Relaxed structures: Fd-3m MgAl2O4(100) on F-43m SiGe(110)

2 cells of MgAl2O4(100) on 3 of SiGe(110), with [011] along [001]; the film is strained by +2.9% and −3.0% in the plane and +0.0% along its normal. The learned potential PET-MAD placed the film on the substrate, for up to three pairs of terminations. DFT then relaxed up to 6 Å on each side of the interface, with the rest of the substrate held and the rest of the film rigid, and the same atoms of each slab alone.

The interface (36 Al, 36 Ge, 6 H, 18 Mg, 72 O and 36 Si atoms), relaxed in r2SCAN+rVV10:
204
Lattice="0 5.5305 0 -11.7319 0 0 0 0 56" pbc="T T F"
H -9.77 3.64 6.532
H -5.859 3.64 6.532
H -1.949 3.64 6.532
H -11.718 0.519 6.562
H -7.808 0.519 6.562
H -3.897 0.519 6.562
Si -11.725 1.399 7.769
Si -7.814 1.399 7.769
Si -3.903 1.399 7.769
Ge -9.769 2.748 7.785
Ge -5.858 2.748 7.785
Ge -1.948 2.748 7.785
Ge -11.725 0.002 9.705
Ge -7.814 0.002 9.705
Ge -3.903 0.002 9.705
Si -9.771 4.153 9.704
Si -5.86 4.153 9.704
Si -1.95 4.153 9.704
Si -11.729 1.384 11.657
Si -7.819 1.384 11.657
Si -3.908 1.384 11.657
Ge -9.773 2.767 11.659
Ge -5.862 2.767 11.659
Ge -1.952 2.767 11.659
Ge -7.821 0 13.613
Ge -3.911 0 13.613
Ge 0 0 13.613
Si -9.777 4.148 13.613
Si -5.866 4.148 13.613
Si -1.955 4.148 13.613
Si -7.821 1.383 15.568
Si -3.911 1.383 15.568
Si 0 1.383 15.568
Ge -9.777 2.765 15.568
Ge -5.866 2.765 15.568
Ge -1.955 2.765 15.568
Ge -7.821 0 17.524
Ge -3.911 0 17.524
Ge 0 0 17.524
Si -9.777 4.148 17.524
Si -5.866 4.148 17.524
Si -1.955 4.148 17.524
Si -7.821 1.383 19.479
Si -3.911 1.383 19.479
Si 0 1.383 19.479
Ge -9.777 2.765 19.479
Ge -5.866 2.765 19.479
Ge -1.955 2.765 19.479
Ge -7.821 0 21.434
Ge -3.911 0 21.434
Ge 0 0 21.434
Si -9.777 4.148 21.434
Si -5.866 4.148 21.434
Si -1.955 4.148 21.434
Si -7.821 1.383 23.39
Si -3.911 1.383 23.39
Si 0 1.383 23.39
Ge -9.777 2.765 23.39
Ge -5.866 2.765 23.39
Ge -1.955 2.765 23.39
Ge -0.031 0.01 25.331
Si -5.873 4.144 25.344
Si -9.781 4.163 25.32
Ge -3.906 0.011 25.377
Si -1.979 4.148 25.352
Ge -7.827 5.522 25.351
Si -0.068 1.464 27.225
Ge -5.876 2.682 27.245
Ge -9.778 2.752 27.241
Si -7.846 1.294 27.376
Si -3.885 1.389 27.356
Ge -2.003 2.906 27.395
Si -10.01 4.179 29.136
Ge -0.033 0.21 29.212
Si -5.667 4.028 29.173
Ge -7.794 5.213 29.283
Ge -3.983 0.139 29.427
Si -1.918 4.238 29.465
O -10.425 3.131 30.372
O -5.313 3.052 30.485
Al -0.14 2.065 30.843
O -7.435 0.718 30.851
Al -5.803 1.44 30.884
O -1.666 1.524 31.495
Mg -3.08 2.931 31.655
Mg -9.422 3.03 32.014
O -11.14 2.035 32.534
O -5.947 1.529 32.7
Al -7.474 0.305 32.814
Al -1.831 0.36 32.83
O -3.158 4.578 32.941
O -9.025 4.68 32.927
O -6.06 4.671 32.886
O -0.193 5.015 32.895
Al -4.646 0.234 33.126
Al -10.397 0.454 33.057
O -8.76 1.602 33.069
O -3.387 1.587 33.127
Mg -6.003 3.075 33.9
Mg -0.132 3.303 33.878
O -7.646 0.326 34.832
O -1.839 0.385 34.771
O -4.402 0.276 34.942
O -10.216 0.404 34.873
Al -8.877 1.748 34.959
Al -3.139 1.731 34.957
O -1.768 3.119 35.015
O -10.227 3.154 35.037
Al -8.917 4.513 34.967
Al -3.081 4.471 34.961
O -7.614 3.124 35.062
O -4.404 3.11 35.087
Mg -6.056 0.335 35.931
Mg -0.185 0.363 35.875
O -8.938 1.874 36.865
O -3.072 1.874 36.865
O -8.931 4.361 36.866
O -3.065 4.361 36.866
Al -10.4 3.118 36.966
Al -7.468 3.118 36.967
Al -4.534 3.118 36.966
Al -1.602 3.118 36.967
O -6.004 1.874 37.068
O -0.138 1.874 37.068
O -5.998 4.361 37.068
O -0.132 4.361 37.068
Mg -8.935 0.353 38.029
Mg -3.069 0.353 38.029
O -10.569 3.121 38.866
O -7.301 3.116 38.866
O -4.703 3.121 38.866
O -1.435 3.116 38.866
Al -6.003 1.736 38.983
Al -0.137 1.736 38.983
Al -6.002 4.501 38.982
Al -0.136 4.501 38.982
O -10.569 0.355 39.099
O -7.301 0.352 39.099
O -4.703 0.355 39.099
O -1.435 0.352 39.099
Mg -8.936 3.118 39.936
Mg -3.07 3.118 39.936
O -5.998 1.596 40.898
O -0.132 1.596 40.898
O -6.005 4.64 40.897
O -0.139 4.64 40.897
Al -10.401 0.353 40.999
Al -7.467 0.353 40.998
Al -4.535 0.353 40.999
Al -1.601 0.353 40.998
O -8.931 1.596 41.099
O -3.065 1.596 41.099
O -8.937 4.64 41.1
O -3.071 4.64 41.1
Mg -6.002 3.118 42.061
Mg -0.136 3.118 42.061
O -10.234 0.351 42.898
O -7.636 0.356 42.898
O -4.368 0.351 42.898
O -1.77 0.356 42.898
Al -8.935 1.736 43.014
Al -3.069 1.736 43.014
Al -8.936 4.501 43.015
Al -3.07 4.501 43.015
O -10.235 3.117 43.131
O -7.636 3.12 43.131
O -4.369 3.117 43.131
O -1.77 3.12 43.131
Mg -6.001 0.287 43.947
Mg -0.135 0.287 43.947
O -8.944 1.865 44.923
O -3.078 1.865 44.923
O -8.939 4.37 44.945
O -3.073 4.37 44.945
O -5.93 1.853 45.04
O -0.064 1.853 45.04
Al -10.377 3.139 45.041
Al -7.471 3.11 45.015
Al -4.511 3.139 45.041
Al -1.605 3.11 45.015
O -5.993 4.327 45.164
O -0.127 4.327 45.164
Mg -9.077 0.363 46.134
Mg -3.211 0.363 46.134
Al -5.945 1.636 46.833
Al -0.079 1.636 46.833
O -7.287 2.983 46.849
O -1.421 2.983 46.849
O -7.34 0.414 47.133
O -1.474 0.414 47.133
O -10.569 3.04 47.088
O -4.703 3.04 47.088
O -10.722 0.256 47.236
O -4.856 0.256 47.236
Al -6.073 4.397 47.188
Al -0.207 4.397 47.188
Mg -8.644 3.008 48.297
Mg -2.778 3.008 48.297
Al -7.712 0.292 48.891
Al -1.846 0.292 48.891
O -7.089 4.255 48.972
O -1.223 4.255 48.972
O -8.584 1.555 49.481
O -2.718 1.555 49.481

The strained slab of Fd-3m MgAl2O4(100) alone (36 Al, 18 Mg and 72 O atoms), relaxed in r2SCAN+rVV10:
126
Lattice="0 5.5305 0 -11.7319 0 0 0 0 32" pbc="T T F"
O -10.536 2.758 6.518
O -4.67 2.757 6.517
O -7.609 1.522 7.107
O -1.743 1.522 7.107
Al -6.042 2.172 7.199
Al -0.176 2.173 7.199
Mg -9.039 2.902 7.636
Mg -3.173 2.902 7.636
O -6.097 4.78 8.734
O -0.231 4.78 8.734
Al -7.572 0.461 8.778
Al -1.707 0.461 8.778
O -9.006 4.643 8.841
O -3.139 4.643 8.841
O -5.894 1.667 8.916
O -0.028 1.667 8.916
Al -10.479 0.31 9.08
Al -4.613 0.31 9.08
O -9.092 1.601 9.116
O -3.226 1.602 9.116
Mg -6.012 3.28 9.986
Mg -0.146 3.28 9.986
O -7.689 0.345 10.778
O -1.823 0.345 10.778
O -10.269 0.279 10.896
O -4.403 0.279 10.896
Al -8.933 4.484 10.933
Al -3.067 4.484 10.933
Al -8.975 1.729 10.955
Al -3.109 1.729 10.955
O -7.653 3.12 11.048
O -1.787 3.12 11.048
O -10.256 3.126 11.073
O -4.39 3.126 11.073
Mg -6.078 0.369 11.898
Mg -0.212 0.369 11.898
O -8.956 1.883 12.862
O -3.09 1.883 12.862
O -8.949 4.369 12.864
O -3.083 4.369 12.864
Al -10.419 3.126 12.964
Al -7.487 3.127 12.964
Al -4.553 3.126 12.964
Al -1.621 3.127 12.964
O -6.023 1.883 13.066
O -0.157 1.883 13.066
O -6.016 4.37 13.065
O -0.15 4.37 13.065
Mg -8.953 0.361 14.027
Mg -3.087 0.361 14.027
O -10.588 3.13 14.864
O -7.32 3.124 14.864
O -4.722 3.13 14.864
O -1.454 3.124 14.864
Al -6.021 1.744 14.981
Al -0.155 1.744 14.981
Al -6.021 4.509 14.979
Al -0.155 4.509 14.979
O -10.588 0.364 15.096
O -7.32 0.36 15.096
O -4.722 0.364 15.096
O -1.454 0.36 15.096
Mg -8.954 3.127 15.934
Mg -3.088 3.127 15.934
O -6.016 1.604 16.895
O -0.15 1.604 16.895
O -6.023 4.648 16.894
O -0.157 4.648 16.894
Al -10.419 0.361 16.996
Al -7.486 0.361 16.996
Al -4.554 0.361 16.996
Al -1.62 0.361 16.996
O -8.95 1.604 17.097
O -3.083 1.604 17.097
O -8.956 4.648 17.098
O -3.09 4.648 17.098
Mg -6.02 3.127 18.058
Mg -0.154 3.127 18.058
O -10.253 0.359 18.896
O -7.655 0.364 18.895
O -4.387 0.359 18.896
O -1.789 0.364 18.895
Al -8.954 1.744 19.011
Al -3.088 1.744 19.011
Al -8.954 4.509 19.013
Al -3.088 4.509 19.013
O -10.253 3.125 19.128
O -7.655 3.129 19.128
O -4.387 3.125 19.128
O -1.789 3.129 19.128
Mg -6.02 0.295 19.945
Mg -0.154 0.295 19.945
O -8.963 1.874 20.921
O -3.097 1.874 20.921
O -8.957 4.379 20.943
O -3.091 4.379 20.943
O -5.949 1.862 21.038
O -0.083 1.862 21.038
Al -10.396 3.148 21.038
Al -7.489 3.119 21.013
Al -4.53 3.148 21.038
Al -1.623 3.119 21.013
O -6.012 4.335 21.162
O -0.146 4.335 21.162
Mg -9.096 0.371 22.132
Mg -3.23 0.371 22.132
Al -5.963 1.645 22.831
Al -0.097 1.645 22.831
O -7.305 2.992 22.846
O -1.439 2.992 22.846
O -7.359 0.423 23.131
O -1.493 0.423 23.131
O -10.587 3.049 23.085
O -4.721 3.049 23.085
O -10.74 0.265 23.234
O -4.874 0.265 23.234
Al -6.092 4.406 23.186
Al -0.226 4.406 23.186
Mg -8.662 3.017 24.294
Mg -2.796 3.017 24.294
Al -7.731 0.3 24.889
Al -1.865 0.3 24.889
O -7.108 4.263 24.97
O -1.242 4.263 24.97
O -8.602 1.563 25.479
O -2.736 1.563 25.479
